Relaxed structures from a DFT study of a regular O atom near the interface of amorphous Al2O3 on amorphous InGaZn4O7

They can include metastable forms and reference structures, such as a clean host or a free molecule. Learned potentials proposed many of the starting structures, and made any amorphous part.

A reaction's end (Al52Ga11HIn11O155Zn44, charge +1), relaxed in r2SCAN:
274
Lattice="11 0 0 0 11 0 0 0 25.5228" pbc="T T T"
O 2.168 0.303 0.023
Zn 3.561 4.376 0.034
Al 3.607 1.337 0.054
Zn 0.54 1.306 0.199
O 5.502 3.867 0.164
O 8.553 7.757 0.175
Al 10.664 4.566 0.33
Zn 2.26 6.94 0.341
Zn 10.508 7.891 0.398
Zn 5.075 8.627 0.376
Ga 6.628 0.486 0.509
O 6.989 9.718 0.596
In 7.541 5.814 0.651
O 3.194 8.822 0.782
Zn 8.624 2.26 1.411
O 2.981 5.583 1.43
O 5.991 7.197 1.428
O 3.961 1.843 1.714
O 10.424 1.517 1.854
O 7.752 3.93 2.021
O 6.876 1.33 2.132
O 10.838 4.451 2.128
O 0.872 7.59 2.072
In 7.742 8.447 2.131
In 5.699 3.153 2.267
Zn 4.457 6.487 2.363
O 8.616 6.562 2.541
Zn 1.348 5.685 2.557
Zn 2.366 8.873 2.615
Zn 10.714 10.87 2.843
O 9.542 9.325 3.031
Ga 3.073 0.917 3.062
O 1.682 10.655 3.074
Zn 0.349 2.751 3.16
O 4.837 4.818 3.298
In 8.975 4.76 3.548
Zn 10.532 7.666 3.504
O 3.802 7.881 3.61
O 6.986 9.552 3.718
O 2.166 2.398 3.808
O 4.436 10.932 3.814
Zn 6.369 0.564 3.853
O 5.457 2.438 4.426
O 1.941 5.457 4.433
Zn 5.235 8.966 4.442
O 10.226 3.358 4.704
In 3.406 3.83 4.661
Ga 8.679 9.965 4.691
Zn 5.71 5.731 4.775
O 0.973 8.39 4.83
O 10.308 0.121 4.854
O 9.958 6.31 4.929
O 7.534 4.955 5.118
Zn 2.636 7.275 5.067
Zn 1.121 10.358 5.194
O 7.703 0.402 5.424
O 6.345 7.366 5.502
Zn 4.403 0.618 5.664
In 0.364 4.852 5.737
Ga 8.127 6.817 5.692
Zn 9.465 1.584 5.932
O 8.914 8.572 5.948
O 2.539 0.323 6.149
O 4.651 4.65 6.077
In 6.465 3.251 6.159
O 5.041 9.756 6.242
In 10.843 8.027 6.574
O 1.826 3.625 6.662
O 3.289 7.704 6.822
Zn 1.552 1.68 6.989
Zn 6.663 10.748 6.953
O 5.498 1.453 7.096
O 8.27 2.589 7.124
Zn 5.438 8.116 7.231
H 8.61 5.268 7.271
Zn 2.991 9.637 7.319
O 0.52 6.218 7.436
O 8.561 6.225 7.442
O 0.89 9.563 7.427
O 10.751 1.522 7.602
Zn 4.662 5.117 7.952
O 6.23 4.031 8.218
Zn 2.351 6.838 8.228
Ga 1.983 3.858 8.521
O 6.768 9.549 8.458
Zn 4.26 1.234 8.573
Zn 9.744 2.892 8.572
O 5.553 6.751 8.566
Zn 0.141 10.871 8.618
Zn 7.009 2.345 8.749
O 2.595 2.155 8.891
O 3.872 10.346 8.928
Zn 7.203 5.603 8.996
Zn 10.287 5.726 9.026
O 3.105 5.162 9.123
O 0.408 4.031 9.432
O 8.801 4.505 9.398
In 8.241 8.778 9.697
O 9.615 10.291 9.73
O 2.343 7.761 9.863
O 5.729 1.397 9.961
O 8.556 2.089 10.077
Zn 5.644 10.294 10.064
O 10.38 7.218 10.236
O 1.206 0.035 10.269
Zn 5.43 7.297 10.391
O 7.5 7.043 10.473
In 2.848 9.642 10.678
Ga 8.612 0.474 10.879
In 2.188 1.751 10.993
Ga 8.427 3.717 11.134
Ga 1.037 7.319 11.05
Zn 3.439 5.152 11.215
O 7.322 10.207 11.21
O 6.601 3.967 11.329
O 4.779 8.889 11.256
Ga 5.427 2.521 11.382
Zn 0.432 4.41 11.412
O 3.725 3.233 11.511
Zn 10.867 10.137 11.468
O 3.517 0.34 11.801
Zn 8.984 6.894 11.799
O 9.632 4.959 11.877
O 1.678 5.819 12.029
O 4.908 6.175 11.953
O 1.182 8.859 12.043
O 0.727 2.673 12.173
O 9.744 0.453 12.298
O 9.38 8.646 12.613
Zn 6.437 5.34 12.779
O 8.436 2.667 12.863
Zn 4.721 7.877 12.998
O 5.673 1.619 13.086
Zn 7.756 9.587 13.056
Ga 10.181 2.056 13.2
Al 4.153 0.543 13.404
O 7.984 6.239 13.62
Zn 10.987 8.596 13.682
Zn 9.649 5.294 13.845
O 2.989 7.549 13.867
Al 1.984 6.09 14.024
Ga 7.1 2.445 14.109
Zn 4.304 3.304 14.051
O 6.34 8.34 14.097
Zn 1.602 2.671 14.162
O 2.698 4.439 14.207
O 0.19 6.682 14.212
O 3.237 1.682 14.276
O 6.164 4.089 14.32
O 4.223 9.99 14.322
O 0.238 1.252 14.421
O 10.474 3.708 14.403
O 7.192 10.658 14.584
O 1.219 9.625 14.826
Al 2.843 8.932 14.939
Al 7.554 7.323 14.984
Al 5.776 9.774 15.26
Al 0.357 10.997 15.56
O 7.796 1.904 15.744
O 9.049 7.821 15.828
O 9.696 10.42 15.933
Al 8.117 0.195 15.964
O 4.319 5.706 15.995
O 1.785 6.009 15.963
Al 0.155 6.726 16.047
O 4.577 3.261 16.147
Al 10.745 3.766 16.122
Al 2.936 4.451 16.138
Al 5.873 4.785 16.06
O 1.481 3.251 16.247
O 6.789 6.384 16.229
O 5.319 0.166 16.544
O 10.084 5.414 16.571
O 3.175 8.424 16.583
O 6.389 8.914 16.693
O 7.382 4.158 16.97
Al 9.715 8.972 16.967
O 0.883 0.527 17.071
Al 4.819 1.792 17.093
O 0.319 8.201 17.065
O 9.834 2.855 17.248
Al 3.507 6.498 17.412
Al 1.599 1.992 17.531
Al 7.941 2.529 17.528
Al 8.534 5.366 17.542
O 7.729 0.046 17.712
Al 6.411 7.466 17.798
Al 1.912 8.658 17.83
O 3.27 1.534 17.926
O 3.044 4.736 17.921
Al 6.076 10.261 17.98
O 6.146 2.339 18.192
O 5.018 6.55 18.432
O 7.775 6.607 18.561
O 2.41 7.2 18.622
O 9.454 9.435 18.663
O 2.213 10.04 18.838
O 1.076 2.941 18.919
O 8.758 1.914 19.11
Al 10.18 3.072 19.11
O 9.162 4.58 19.09
O 5.96 8.825 19.068
Al 8.928 0.151 19.244
Al 3.32 0.35 19.25
O 5.081 0.142 19.322
Al 2.493 4.185 19.479
Al 5.727 3.094 19.714
O 6.444 4.689 20.048
O 3.925 3.102 20.093
O 1.12 5.292 20.068
Al 5.179 5.926 20.08
O 0.712 8.411 20.134
Al 9.983 8.505 20.059
Al 8.171 5.623 20.152
O 10.659 0.255 20.257
Al 2.006 6.96 20.331
Al 1.17 10.144 20.416
O 9.324 6.992 20.468
O 3.556 5.575 20.634
Al 5.021 8.642 20.566
O 7.738 10.799 20.552
O 2.432 0.429 20.787
Al 6.09 0.345 20.868
O 10.517 3.028 20.946
O 3.29 8.335 20.976
O 5.89 2.07 21.145
O 5.841 7.157 21.186
Al 0.558 4.359 21.425
O 9.508 9.185 21.646
Al 10.729 1.426 21.671
O 5.278 9.982 21.66
Al 4.237 2.628 21.841
O 2.174 3.751 22.048
O 8.355 5.541 22.024
O 1.815 6.635 22.141
Al 9.014 7.29 22.193
Al 8.387 10.479 22.225
O 0.94 10.061 22.352
O 9.218 1.122 22.522
Al 3.271 5.33 22.509
Al 2.338 0.313 22.578
Al 2.954 8.068 22.748
O 3.947 1.145 22.773
O 4.697 4.078 22.813
O 1.051 1.604 22.942
O 6.819 0.319 22.991
O 10.775 4.806 22.968
O 7.618 7.928 23.011
Al 5.957 7.215 23.083
O 4.193 6.828 23.162
Al 8.94 4.571 23.335
O 10.419 7.49 23.285
O 7.538 3.37 23.398
Al 10.6 9.311 23.367
Al 5.053 10.563 23.386
Al 7.884 1.652 23.55
O 3.24 9.845 23.495
Al 0.801 6.348 23.656
Al 1.628 3.248 23.777
O 8.946 9.945 23.896
Al 6.024 4.205 23.997
O 2.267 5.081 24.093
O 5.744 8.867 24.097
O 6.51 5.872 24.212
O 1.918 7.862 24.227
Al 7.687 8.884 24.557
O 2.998 2.72 24.772
Al 2.107 9.562 25.017
O 5.035 0.404 25.088
O 0.37 3.136 25.109
O 9.058 4.736 25.116
O 0.282 9.544 25.083
O 8.003 1.454 25.276
O 0.335 6.132 25.43

A reaction's end (Al52Ga11HIn11O155Zn44, charge +1), relaxed in r2SCAN:
274
Lattice="11 0 0 0 11 0 0 0 25.5228" pbc="T T T"
O 2.166 0.302 0.011
Zn 3.558 4.381 0.041
Al 3.607 1.333 0.057
Zn 0.544 1.318 0.174
O 5.505 3.878 0.164
O 8.543 7.73 0.175
Al 10.665 4.57 0.335
Zn 2.248 6.937 0.34
Zn 10.505 7.895 0.417
Zn 5.078 8.618 0.371
Ga 6.634 0.483 0.508
In 7.528 5.801 0.639
O 6.986 9.711 0.574
O 3.197 8.818 0.777
Zn 8.615 2.282 1.398
O 2.969 5.587 1.435
O 5.997 7.178 1.437
O 3.958 1.836 1.72
O 10.426 1.549 1.823
O 7.751 3.975 2.019
O 6.88 1.345 2.118
O 10.833 4.457 2.134
O 0.858 7.591 2.086
In 7.737 8.447 2.112
In 5.699 3.165 2.263
Zn 4.441 6.498 2.376
Zn 1.337 5.695 2.573
O 8.685 6.615 2.628
Zn 2.357 8.869 2.601
Zn 10.727 10.885 2.768
O 9.541 9.369 2.928
Ga 3.076 0.923 3.078
O 1.686 10.656 3.056
Zn 0.343 2.747 3.161
O 4.807 4.821 3.292
Zn 10.46 7.669 3.497
In 8.979 4.758 3.569
O 3.783 7.894 3.616
O 6.962 9.598 3.644
O 2.158 2.389 3.832
Zn 6.335 0.616 3.869
O 4.418 10.955 3.869
O 5.533 2.482 4.381
Zn 5.276 8.936 4.419
O 1.918 5.451 4.452
Ga 8.669 10.018 4.579
O 10.216 3.341 4.702
In 3.392 3.832 4.669
O 10.31 0.151 4.786
Zn 5.71 5.674 4.773
O 0.911 8.378 4.84
O 9.947 6.272 5.027
Zn 2.584 7.291 5.055
Zn 1.085 10.337 5.128
O 7.552 4.954 5.168
O 7.705 0.411 5.394
O 6.316 7.332 5.444
Ga 8.111 6.793 5.662
O 8.905 8.586 5.732
Zn 4.36 0.458 5.755
In 0.348 4.822 5.768
Zn 9.463 1.565 5.912
O 4.646 4.616 6.089
O 2.475 0.22 6.19
In 6.475 3.205 6.163
O 5.149 9.695 6.235
In 10.739 8.004 6.572
O 1.825 3.606 6.668
O 3.223 7.711 6.828
Zn 1.563 1.661 6.98
Zn 6.74 10.682 6.956
O 5.489 1.397 7.07
O 8.249 2.497 7.142
Zn 5.293 8.028 7.166
Zn 2.807 9.588 7.43
O 0.47 6.204 7.462
O 0.781 9.487 7.514
O 10.756 1.528 7.585
O 8.406 6.862 7.585
H 7.916 7.701 7.696
Zn 4.665 5.061 7.977
O 6.248 4.003 8.205
Zn 2.299 6.808 8.237
Zn 9.725 2.91 8.525
Ga 1.983 3.833 8.529
O 5.547 6.727 8.532
O 6.94 9.524 8.494
Zn 4.276 1.194 8.568
Zn 0.111 10.897 8.627
Zn 7.012 2.303 8.747
Zn 7.262 5.615 8.845
O 2.623 2.14 8.88
O 3.897 10.297 8.902
O 3.095 5.153 9.12
Zn 10.307 5.733 9.054
O 8.816 4.541 9.325
O 0.416 4.012 9.448
O 9.651 10.349 9.81
O 2.333 7.765 9.861
In 8.355 8.777 9.868
O 5.74 1.37 9.954
Zn 5.712 10.238 10.012
O 8.579 2.117 10.082
O 1.261 0.044 10.242
O 10.366 7.234 10.263
Zn 5.479 7.266 10.373
O 7.5 7.022 10.49
In 2.891 9.634 10.684
Ga 8.621 0.519 10.932
In 2.215 1.757 10.992
Ga 8.427 3.741 11.094
Ga 1.03 7.343 11.06
Zn 3.438 5.154 11.212
O 4.816 8.871 11.232
O 6.606 3.957 11.319
O 7.332 10.248 11.254
Ga 5.442 2.504 11.373
Zn 0.451 4.399 11.419
O 3.743 3.232 11.501
Zn 10.94 10.227 11.483
O 3.532 0.336 11.806
Zn 8.959 6.854 11.833
O 9.639 4.943 11.86
O 4.908 6.168 11.944
O 1.676 5.83 12.026
O 1.189 8.884 12.047
O 0.75 2.666 12.185
O 9.765 0.463 12.344
O 9.347 8.627 12.608
Zn 6.431 5.325 12.768
O 8.44 2.669 12.856
Zn 4.729 7.87 12.984
O 5.686 1.617 13.083
Zn 7.747 9.588 13.08
Ga 10.188 2.079 13.223
Al 4.172 0.54 13.405
O 7.979 6.218 13.629
Zn 10.965 8.605 13.665
Zn 9.65 5.291 13.844
O 2.992 7.548 13.855
Zn 4.312 3.306 14.048
Al 1.983 6.091 14.017
Ga 7.11 2.448 14.105
O 6.336 8.33 14.104
Zn 1.623 2.662 14.165
O 2.703 4.439 14.201
O 0.184 6.688 14.2
O 3.258 1.679 14.281
O 6.165 4.088 14.321
O 4.224 9.985 14.32
O 0.246 1.269 14.446
O 10.478 3.715 14.405
O 7.181 10.655 14.597
O 1.21 9.623 14.818
Al 2.837 8.93 14.928
Al 7.553 7.316 14.985
Al 5.768 9.766 15.269
Al 0.356 10.995 15.563
O 7.8 1.904 15.743
O 9.051 7.819 15.824
O 1.778 6.006 15.95
O 9.693 10.42 15.932
Al 8.114 0.194 15.968
O 4.32 5.709 15.994
Al 0.149 6.731 16.036
Al 10.752 3.769 16.124
Al 2.937 4.454 16.134
Al 5.872 4.784 16.062
O 1.487 3.249 16.247
O 4.578 3.265 16.15
O 6.793 6.38 16.235
O 5.313 0.161 16.549
O 10.083 5.416 16.567
O 3.171 8.425 16.574
O 6.389 8.91 16.699
O 7.383 4.155 16.97
Al 9.714 8.971 16.965
O 0.887 0.517 17.077
Al 4.818 1.791 17.092
O 0.318 8.202 17.061
O 9.839 2.855 17.247
Al 3.51 6.5 17.412
Al 1.599 1.988 17.53
Al 7.943 2.529 17.527
Al 8.533 5.366 17.539
O 7.727 0.044 17.715
Al 6.412 7.465 17.802
Al 1.912 8.661 17.824
O 3.271 1.533 17.927
O 3.041 4.74 17.917
Al 6.075 10.259 17.984
O 6.147 2.336 18.191
O 5.019 6.55 18.432
O 7.777 6.606 18.564
O 2.41 7.203 18.619
O 9.453 9.433 18.662
O 2.217 10.037 18.841
O 1.078 2.94 18.917
O 8.761 1.912 19.108
Al 10.182 3.071 19.108
O 9.162 4.578 19.087
O 5.96 8.823 19.071
Al 8.929 0.149 19.244
O 5.08 0.141 19.326
Al 3.32 0.35 19.251
Al 2.492 4.184 19.474
Al 5.728 3.091 19.713
O 6.443 4.686 20.047
O 3.925 3.101 20.09
O 1.119 5.291 20.065
Al 5.178 5.923 20.079
O 0.712 8.41 20.135
Al 9.984 8.502 20.057
Al 8.172 5.62 20.15
O 10.66 0.253 20.257
Al 2.004 6.96 20.328
Al 1.17 10.143 20.416
O 9.329 6.987 20.466
O 3.554 5.573 20.631
Al 5.019 8.641 20.566
O 7.739 10.799 20.552
O 2.43 0.429 20.789
Al 6.091 0.343 20.871
O 10.518 3.026 20.946
O 3.289 8.333 20.975
O 5.89 2.068 21.145
O 5.838 7.155 21.184
Al 0.557 4.36 21.423
O 9.507 9.182 21.643
Al 10.73 1.424 21.671
O 5.277 9.98 21.66
Al 4.236 2.625 21.837
O 2.172 3.752 22.047
O 8.353 5.539 22.021
O 1.813 6.632 22.138
Al 9.014 7.288 22.189
Al 8.388 10.475 22.225
O 0.938 10.062 22.355
O 9.22 1.118 22.522
Al 3.268 5.329 22.505
Al 2.337 0.312 22.58
Al 2.954 8.065 22.746
O 3.946 1.144 22.773
O 4.693 4.075 22.809
O 1.052 1.604 22.947
O 6.819 0.316 22.988
O 10.772 4.81 22.963
O 7.616 7.924 23.005
Al 5.954 7.212 23.076
O 4.19 6.824 23.158
Al 8.941 4.57 23.332
O 10.417 7.488 23.283
O 7.537 3.369 23.395
Al 10.6 9.306 23.369
Al 5.052 10.559 23.387
Al 7.883 1.651 23.544
O 3.24 9.842 23.492
Al 0.798 6.348 23.654
Al 1.635 3.253 23.776
O 8.946 9.936 23.896
Al 6.02 4.203 23.99
O 2.267 5.083 24.093
O 5.738 8.857 24.09
O 6.508 5.869 24.203
O 1.917 7.86 24.224
Al 7.685 8.873 24.551
O 3.001 2.722 24.778
Al 2.107 9.559 25.013
O 5.035 0.403 25.088
O 0.375 3.15 25.102
O 9.057 4.731 25.117
O 0.281 9.538 25.087
O 8.005 1.456 25.269
O 0.329 6.137 25.429

A reaction's end (Al52Ga11HIn11O155Zn44, charge +1), relaxed in r2SCAN:
274
Lattice="11 0 0 0 11 0 0 0 25.5228" pbc="T T T"
O 2.165 0.309 -0.002
Al 3.607 1.339 0.043
Zn 3.559 4.394 0.038
Zn 0.543 1.326 0.156
O 5.511 3.888 0.161
O 8.536 7.728 0.18
Al 10.668 4.579 0.345
Zn 2.24 6.938 0.336
Zn 10.498 7.899 0.42
Zn 5.072 8.628 0.365
Ga 6.633 0.488 0.512
In 7.524 5.802 0.639
O 6.987 9.717 0.576
O 3.192 8.822 0.785
Zn 8.604 2.307 1.403
O 2.964 5.596 1.437
O 5.989 7.183 1.435
O 3.953 1.841 1.709
O 10.418 1.573 1.805
O 6.864 1.35 2.127
O 7.752 3.992 2.051
O 10.835 4.472 2.148
O 0.846 7.596 2.099
In 7.715 8.444 2.113
In 5.693 3.175 2.241
Zn 4.418 6.533 2.37
Zn 1.344 5.708 2.593
O 8.688 6.627 2.643
Zn 2.334 8.877 2.6
Zn 10.667 10.896 2.721
O 9.507 9.376 2.915
O 1.649 10.674 3.019
Ga 3.042 0.946 3.055
Zn 0.336 2.753 3.155
O 4.828 4.855 3.257
Zn 10.436 7.682 3.504
In 8.996 4.787 3.596
O 3.771 7.911 3.636
O 6.91 9.561 3.658
O 2.154 2.416 3.819
Zn 6.274 0.645 3.874
O 4.368 10.989 3.888
O 5.5 2.546 4.372
Zn 5.201 8.996 4.442
O 1.958 5.461 4.459
Ga 8.618 10.013 4.568
O 10.248 0.173 4.743
O 10.213 3.336 4.715
In 3.428 3.831 4.675
Zn 5.808 5.612 4.697
O 0.889 8.391 4.85
Zn 1.003 10.35 5.032
O 9.993 6.257 5.057
Zn 2.584 7.317 5.095
O 7.604 5.002 5.242
O 7.676 0.456 5.332
O 6.349 7.288 5.534
O 8.888 8.581 5.707
Zn 4.226 0.4 5.797
In 0.407 4.782 5.768
Zn 9.416 1.594 5.881
Ga 8.214 6.777 5.868
O 4.679 4.702 6.064
O 2.337 0.168 6.189
In 6.417 3.219 6.2
O 5.214 9.747 6.214
H 5.931 7.272 6.417
In 10.724 7.917 6.571
O 1.892 3.556 6.657
O 3.131 7.829 6.867
Zn 6.707 10.884 6.928
O 5.343 1.465 7.035
Zn 1.512 1.646 7.022
O 8.15 2.439 7.154
O 0.57 6.142 7.432
Zn 2.425 9.594 7.47
O 10.686 1.521 7.573
O 0.515 9.45 7.622
O 8.71 6.906 7.708
Zn 4.972 8.738 7.844
Zn 4.727 5.265 7.925
O 6.273 4.137 8.208
Zn 2.322 6.767 8.237
O 5.577 6.966 8.419
Zn 9.695 2.885 8.529
Ga 2.059 3.805 8.53
Zn 4.241 1.096 8.589
O 6.747 9.802 8.565
Zn 10.941 10.93 8.691
Zn 6.979 2.417 8.825
Zn 7.365 5.666 8.831
O 3.8 10.16 8.783
O 2.583 2.061 8.873
Zn 10.322 5.706 8.981
O 3.178 5.13 9.092
In 8.338 8.553 9.091
O 8.844 4.482 9.328
O 0.478 3.998 9.427
O 9.463 10.169 9.759
O 5.674 1.408 9.936
O 2.415 7.696 9.876
O 8.56 2.068 10.07
O 1.194 10.963 10.223
O 10.464 7.15 10.255
Zn 5.796 10.352 10.31
O 7.551 7.095 10.361
Zn 5.551 7.266 10.368
In 2.864 9.597 10.681
Ga 8.594 0.442 10.912
In 2.141 1.7 10.984
Ga 8.445 3.694 11.114
Ga 1.102 7.265 11.067
Zn 3.48 5.133 11.211
O 4.818 8.871 11.205
O 6.615 3.929 11.321
Ga 5.403 2.515 11.389
Zn 0.439 4.407 11.385
Zn 10.8 9.973 11.402
O 3.696 3.208 11.459
O 7.203 10.531 11.566
Zn 8.994 6.968 11.71
O 3.546 0.318 11.755
O 9.626 4.953 11.83
O 4.964 6.171 11.911
O 1.229 8.825 12.033
O 1.728 5.777 12.05
O 9.893 0.476 12.184
O 0.759 2.686 12.183
O 9.441 8.667 12.624
Zn 6.476 5.314 12.77
O 8.455 2.628 12.858
Zn 4.766 7.869 12.973
O 5.632 1.665 13.118
Zn 7.814 9.576 13.11
Ga 10.206 2.034 13.167
Al 4.145 0.533 13.386
O 8.011 6.265 13.577
Zn 0.043 8.595 13.692
Zn 9.681 5.322 13.786
O 3.035 7.542 13.859
Al 2.029 6.079 14.023
Ga 7.125 2.433 14.11
Zn 4.325 3.252 14.079
O 6.357 8.337 14.101
O 3.194 1.65 14.245
Zn 1.596 2.697 14.152
O 2.745 4.431 14.219
O 0.236 6.68 14.214
O 6.202 4.089 14.326
O 4.248 9.988 14.306
O 10.498 3.743 14.381
O 0.207 1.287 14.463
O 7.217 10.655 14.63
O 1.258 9.643 14.819
Al 2.875 8.93 14.93
Al 7.578 7.317 14.968
Al 5.793 9.776 15.263
Al 0.38 0.005 15.563
O 7.808 1.907 15.76
O 9.059 7.831 15.821
Al 8.146 0.201 15.989
O 4.353 5.695 16.005
O 1.832 6.016 15.971
Al 0.195 6.715 16.047
O 9.724 10.425 15.953
O 4.59 3.241 16.139
Al 10.749 3.767 16.102
Al 2.966 4.441 16.14
Al 5.904 4.785 16.053
O 1.491 3.26 16.248
O 6.829 6.378 16.224
O 5.316 0.16 16.553
O 10.108 5.42 16.576
O 3.196 8.427 16.578
O 6.373 8.903 16.701
O 7.395 4.161 16.982
Al 9.736 8.966 16.965
O 0.916 0.524 17.075
Al 4.833 1.785 17.105
O 0.341 8.199 17.055
O 9.848 2.861 17.244
Al 3.516 6.495 17.405
Al 1.611 2.001 17.527
Al 7.955 2.539 17.532
Al 8.549 5.377 17.534
O 7.734 0.031 17.726
Al 6.422 7.464 17.798
Al 1.933 8.664 17.82
O 3.281 1.544 17.937
O 3.066 4.729 17.924
Al 6.078 10.251 17.978
O 6.159 2.339 18.201
O 5.026 6.556 18.432
O 7.785 6.608 18.566
O 2.42 7.203 18.618
O 9.473 9.43 18.665
O 2.223 10.036 18.846
O 1.088 2.942 18.923
O 8.776 1.909 19.105
Al 10.193 3.075 19.104
O 9.171 4.58 19.088
O 5.977 8.825 19.079
Al 8.936 0.145 19.243
O 5.083 0.139 19.322
Al 3.322 0.353 19.253
Al 2.501 4.184 19.478
Al 5.734 3.095 19.72
O 3.932 3.102 20.101
O 6.449 4.69 20.053
O 1.127 5.294 20.065
Al 8.18 5.621 20.149
Al 5.184 5.928 20.077
O 0.721 8.41 20.148
Al 9.994 8.502 20.062
O 10.668 0.252 20.265
Al 2.012 6.963 20.327
Al 1.177 10.143 20.42
O 9.336 6.988 20.471
O 3.561 5.577 20.634
Al 5.028 8.644 20.567
O 7.748 10.804 20.559
O 2.438 0.429 20.795
Al 6.097 0.342 20.856
O 10.523 3.029 20.947
O 3.298 8.337 20.978
O 5.896 2.065 21.15
O 5.843 7.157 21.188
Al 0.559 4.365 21.421
O 9.512 9.184 21.649
Al 10.733 1.428 21.673
O 5.286 9.986 21.66
Al 4.245 2.624 21.843
O 8.358 5.542 22.026
O 2.173 3.76 22.051
O 1.818 6.637 22.139
Al 9.017 7.291 22.191
Al 8.393 10.479 22.23
O 0.944 10.064 22.366
O 9.226 1.121 22.532
Al 3.272 5.335 22.504
Al 2.34 0.316 22.586
Al 2.959 8.069 22.746
O 3.949 1.148 22.784
O 4.697 4.077 22.812
O 6.827 0.314 23.005
O 1.054 1.61 22.953
O 10.777 4.813 22.967
O 7.62 7.929 23.007
Al 5.958 7.215 23.075
O 4.194 6.827 23.163
Al 8.947 4.573 23.337
O 10.418 7.49 23.289
O 7.543 3.372 23.398
Al 10.603 9.308 23.373
Al 5.059 10.564 23.386
O 3.248 9.843 23.495
Al 7.887 1.653 23.552
Al 0.8 6.353 23.653
Al 1.636 3.265 23.776
O 8.951 9.938 23.904
Al 6.027 4.208 23.984
O 2.27 5.094 24.097
O 5.742 8.86 24.092
O 6.513 5.873 24.202
O 1.918 7.866 24.224
Al 7.686 8.877 24.552
O 3.005 2.734 24.776
Al 2.107 9.562 25.012
O 5.037 0.404 25.092
O 0.382 3.164 25.108
O 9.058 4.728 25.127
O 0.281 9.539 25.096
O 8.002 1.469 25.281
O 0.328 6.144 25.432
